Relaxed structures: P-4m2 InGaP2(100) [zincblende (110)] on Pa-3 PtP2(110)

2 cells of InGaP2(100) on 1 of PtP2(110), with [001] along [001]; the film is strained by +1.4% and +0.1% in the plane and −0.2% along its normal. The learned potential PET-MAD placed the film on the substrate, for up to three pairs of terminations. DFT then relaxed up to 6 Å on each side of the interface, with the rest of the substrate held and the rest of the film rigid, and the same atoms of each slab alone.

The interface (12 Ga, 12 In, 68 P and 22 Pt atoms), relaxed in r2SCAN+rVV10:
114
Lattice="5.7128 0 0 0 8.0792 0 0 0 60.48" pbc="T T F"
P 3.558 0.915 7.584
P 2.208 4.768 8.296
P 3.589 3.023 8.527
Pt 5.606 0.213 8.552
Pt 0.047 3.969 8.584
P 2.197 0.078 9.187
P 5.08 6.109 9.36
Pt 2.874 6.041 10.315
P 5.058 1.165 10.535
P 0.661 2.872 10.465
Pt 2.842 2.008 10.562
P 0.617 6.07 11.205
P 3.48 4.07 11.552
Pt 5.711 4.056 12.428
P 3.477 7.157 12.412
P 2.217 0.841 12.487
Pt 5.712 8.055 12.454
P 2.228 4.04 13.33
P 5.085 2.02 13.574
Pt 2.856 2.02 14.462
P 5.085 5.171 14.462
Pt 2.856 6.059 14.462
P 0.628 6.947 14.462
P 0.628 2.02 15.35
P 3.484 0 15.594
Pt 0 0 16.482
P 3.484 3.152 16.482
Pt 0 4.04 16.482
P 2.228 4.928 16.482
P 2.228 0 17.37
P 5.085 6.059 17.613
P 5.085 1.132 18.501
Pt 2.856 2.02 18.501
P 0.628 2.908 18.501
Pt 2.856 6.059 18.501
P 0.628 6.059 19.389
P 3.484 4.04 19.633
Pt 0 0 20.521
P 2.228 0.888 20.521
Pt 0 4.04 20.521
P 3.484 7.191 20.521
P 2.228 4.04 21.409
P 5.085 2.02 21.653
Pt 2.856 2.02 22.541
P 5.085 5.171 22.541
Pt 2.856 6.059 22.541
P 0.628 6.947 22.541
P 0.628 2.02 23.429
P 3.484 0 23.673
P 3.493 3.178 24.53
Pt 5.711 4.062 24.566
P 2.229 4.957 24.601
Pt 5.709 8.067 24.561
P 2.215 8.056 25.437
P 5.084 6.062 25.779
P 5.07 1.147 26.537
Pt 2.855 2.009 26.471
P 0.626 2.915 26.54
Pt 2.816 6.09 26.682
P 0.617 6.119 27.632
P 3.538 3.959 27.797
P 2.075 1.041 28.482
Pt 5.624 0.169 28.563
Pt 0.084 3.926 28.597
P 3.443 7.368 28.688
P 2.222 3.102 29.4
P 5.074 4.643 30.801
P 5.074 0.688 30.869
Ga 3.818 6.712 30.996
Ga 3.76 2.725 31.223
In 0.882 4.665 32.84
In 0.911 0.63 32.873
P 2.419 6.67 32.907
P 2.401 2.654 33.1
P 5.061 0.618 34.889
P 5.062 4.683 34.881
Ga 3.743 6.687 34.908
Ga 3.794 2.652 34.982
In 0.897 0.631 36.905
P 2.432 2.653 36.903
In 0.897 4.671 36.905
P 2.432 6.693 36.903
P 5.045 0.622 38.893
Ga 3.75 2.643 38.892
P 5.045 4.661 38.893
Ga 3.75 6.683 38.892
In 0.897 0.631 40.882
P 2.432 2.653 40.88
In 0.897 4.671 40.882
P 2.432 6.693 40.88
P 5.045 0.622 42.869
Ga 3.75 2.643 42.868
P 5.045 4.661 42.869
Ga 3.75 6.683 42.868
In 0.897 0.631 44.858
P 2.432 2.653 44.856
In 0.897 4.671 44.858
P 2.432 6.693 44.856
P 5.045 0.622 46.846
Ga 3.75 2.643 46.845
P 5.045 4.661 46.846
Ga 3.75 6.683 46.845
In 0.908 0.626 48.811
P 2.458 2.646 48.839
In 0.908 4.665 48.811
P 2.458 6.685 48.839
P 5.061 0.624 50.844
P 5.061 4.664 50.844
Ga 3.76 2.645 50.864
Ga 3.76 6.684 50.864
In 1.296 0.625 52.41
In 1.296 4.665 52.41
P 2.633 2.644 52.963
P 2.633 6.684 52.963

The strained slab of P-4m2 InGaP2(100) [zincblende (110)] alone (12 Ga, 12 In and 24 P atoms), relaxed in r2SCAN+rVV10:
48
Lattice="5.7128 0 0 0 8.0792 0 0 0 35.84" pbc="T T F"
P 5.147 0.653 6.77
P 5.148 4.692 6.769
Ga 4.127 2.673 7.476
Ga 4.127 6.712 7.476
In 0.88 0.652 8.893
In 0.88 4.692 8.893
P 2.411 2.672 9.069
P 2.411 6.711 9.069
P 5.075 0.65 10.971
Ga 3.768 2.67 11.04
P 5.075 4.69 10.971
Ga 3.769 6.709 11.04
In 0.897 0.647 12.996
P 2.432 2.669 12.994
In 0.897 4.687 12.996
P 2.432 6.709 12.994
P 5.045 0.638 14.984
Ga 3.749 2.659 14.983
P 5.045 4.677 14.984
Ga 3.749 6.699 14.983
In 0.897 0.647 16.973
P 2.432 2.669 16.971
In 0.897 4.687 16.973
P 2.432 6.709 16.971
P 5.045 0.638 18.96
Ga 3.749 2.659 18.959
P 5.045 4.677 18.96
Ga 3.749 6.699 18.959
In 0.897 0.647 20.949
P 2.432 2.669 20.947
In 0.897 4.687 20.949
P 2.432 6.709 20.947
P 5.045 0.638 22.937
Ga 3.749 2.659 22.936
P 5.045 4.677 22.937
Ga 3.749 6.699 22.936
In 0.908 0.642 24.902
P 2.458 2.662 24.93
In 0.908 4.681 24.902
P 2.458 6.701 24.93
P 5.061 0.64 26.935
P 5.061 4.68 26.935
Ga 3.76 2.661 26.955
Ga 3.76 6.7 26.955
In 1.296 0.641 28.501
In 1.296 4.681 28.501
P 2.633 2.66 29.054
P 2.633 6.7 29.054

The interface (12 Ga, 12 In, 68 P and 22 Pt atoms), relaxed in r2SCAN+rVV10:
114
Lattice="5.7128 0 0 0 8.0792 0 0 0 60.48" pbc="T T F"
P 3.558 0.915 7.569
P 2.208 4.768 8.281
Pt 5.606 0.213 8.536
P 3.589 3.023 8.511
Pt 0.047 3.969 8.568
P 2.197 0.078 9.172
P 5.08 6.109 9.345
Pt 2.874 6.041 10.299
P 0.661 2.872 10.45
P 5.058 1.165 10.52
Pt 2.842 2.008 10.546
P 0.617 6.07 11.189
P 3.48 4.07 11.537
Pt 5.711 4.056 12.412
P 3.477 7.157 12.397
Pt 5.712 8.055 12.438
P 2.217 0.841 12.472
P 2.228 4.04 13.314
P 5.085 2.02 13.558
Pt 2.856 2.02 14.446
P 5.085 5.171 14.446
Pt 2.856 6.059 14.446
P 0.628 6.947 14.446
P 0.628 2.02 15.334
P 3.484 0 15.578
Pt 0 0 16.466
P 3.484 3.152 16.466
Pt 0 4.04 16.466
P 2.228 4.928 16.466
P 2.228 0 17.354
P 5.085 6.059 17.598
P 5.085 1.132 18.486
Pt 2.856 2.02 18.486
P 0.628 2.908 18.486
Pt 2.856 6.059 18.486
P 0.628 6.059 19.374
P 3.484 4.04 19.618
Pt 0 0 20.506
P 2.228 0.888 20.506
Pt 0 4.04 20.506
P 3.484 7.191 20.506
P 2.228 4.04 21.394
P 5.085 2.02 21.637
Pt 2.856 2.02 22.525
P 5.085 5.171 22.525
Pt 2.856 6.059 22.525
P 0.628 6.947 22.525
P 0.628 2.02 23.413
P 3.484 0 23.657
Pt 0.004 0.007 24.547
Pt 5.707 4.035 24.54
P 2.218 4.921 24.539
P 3.481 3.142 24.557
P 2.228 0.01 25.43
P 5.071 6.059 25.682
Pt 2.833 6.064 26.537
P 5.108 1.134 26.598
Pt 2.855 2.017 26.578
P 0.637 2.934 26.574
P 0.623 6.069 27.482
P 3.471 4.033 27.76
P 3.477 7.211 28.509
P 2.195 0.887 28.636
Pt 0.041 4.069 28.556
Pt 5.68 8.075 28.581
P 2.118 4.052 29.487
In 3.42 1.981 30.747
P 5.027 4.031 30.862
In 3.44 6.041 30.858
P 5.121 8.051 30.907
P 1.977 2.039 32.83
Ga 0.676 4.045 32.796
P 1.908 6.097 32.84
Ga 0.676 0.06 32.886
P 5.045 0.026 34.834
In 3.538 2.056 34.814
P 5.071 4.065 34.796
In 3.526 6.076 34.796
Ga 0.668 0.026 36.794
P 1.963 2.044 36.795
Ga 0.668 4.066 36.794
P 1.963 6.084 36.795
P 5.063 0.036 38.782
In 3.528 2.053 38.784
P 5.063 4.075 38.782
In 3.528 6.093 38.784
Ga 0.668 0.026 40.77
P 1.963 2.044 40.771
Ga 0.668 4.066 40.77
P 1.963 6.084 40.771
P 5.063 0.036 42.758
In 3.528 2.053 42.76
P 5.063 4.075 42.758
In 3.528 6.093 42.76
Ga 0.668 0.026 44.747
P 1.963 2.044 44.748
Ga 0.668 4.066 44.747
P 1.963 6.084 44.748
P 5.063 0.036 46.735
In 3.528 2.053 46.737
P 5.063 4.075 46.735
In 3.528 6.093 46.737
Ga 0.685 0.036 48.689
Ga 0.685 4.076 48.689
P 1.99 2.055 48.753
P 1.99 6.095 48.753
P 5.045 0.035 50.662
P 5.045 4.075 50.662
In 3.517 2.055 50.829
In 3.517 6.095 50.829
Ga 1.028 0.035 52.271
Ga 1.028 4.074 52.271
P 2.066 2.053 52.956
P 2.066 6.092 52.956

The strained slab of P-4m2 InGaP2(100) [zincblende (110)] alone (12 Ga, 12 In and 24 P atoms), relaxed in r2SCAN+rVV10:
48
Lattice="5.7128 0 0 0 8.0792 0 0 0 35.84" pbc="T T F"
P 5.231 0.037 6.782
P 5.23 4.076 6.782
In 3.889 2.056 7.332
In 3.889 6.096 7.331
Ga 0.633 0.036 8.871
P 1.939 2.056 8.898
Ga 0.633 4.076 8.871
P 1.939 6.096 8.897
P 5.054 0.036 10.904
In 3.507 2.056 10.921
P 5.054 4.076 10.904
In 3.507 6.095 10.921
Ga 0.639 0.033 12.896
P 1.935 2.051 12.897
Ga 0.639 4.072 12.896
P 1.935 6.091 12.897
P 5.035 0.043 14.884
In 3.5 2.06 14.886
P 5.035 4.082 14.884
In 3.5 6.1 14.886
Ga 0.639 0.033 16.873
P 1.935 2.051 16.874
Ga 0.639 4.072 16.873
P 1.935 6.091 16.874
P 5.035 0.043 18.861
In 3.5 2.06 18.863
P 5.035 4.082 18.861
In 3.5 6.1 18.863
Ga 0.639 0.033 20.849
Ga 0.639 4.072 20.849
P 1.935 2.051 20.851
P 1.935 6.091 20.851
P 5.035 0.043 22.837
In 3.5 2.06 22.839
P 5.035 4.082 22.837
In 3.5 6.1 22.839
Ga 0.656 0.043 24.791
Ga 0.656 4.083 24.791
P 1.961 2.062 24.856
P 1.961 6.102 24.856
P 5.017 0.042 26.764
P 5.017 4.082 26.764
In 3.488 2.062 26.931
In 3.488 6.102 26.931
Ga 1 0.041 28.374
Ga 1 4.081 28.374
P 2.037 2.059 29.058
P 2.037 6.099 29.058
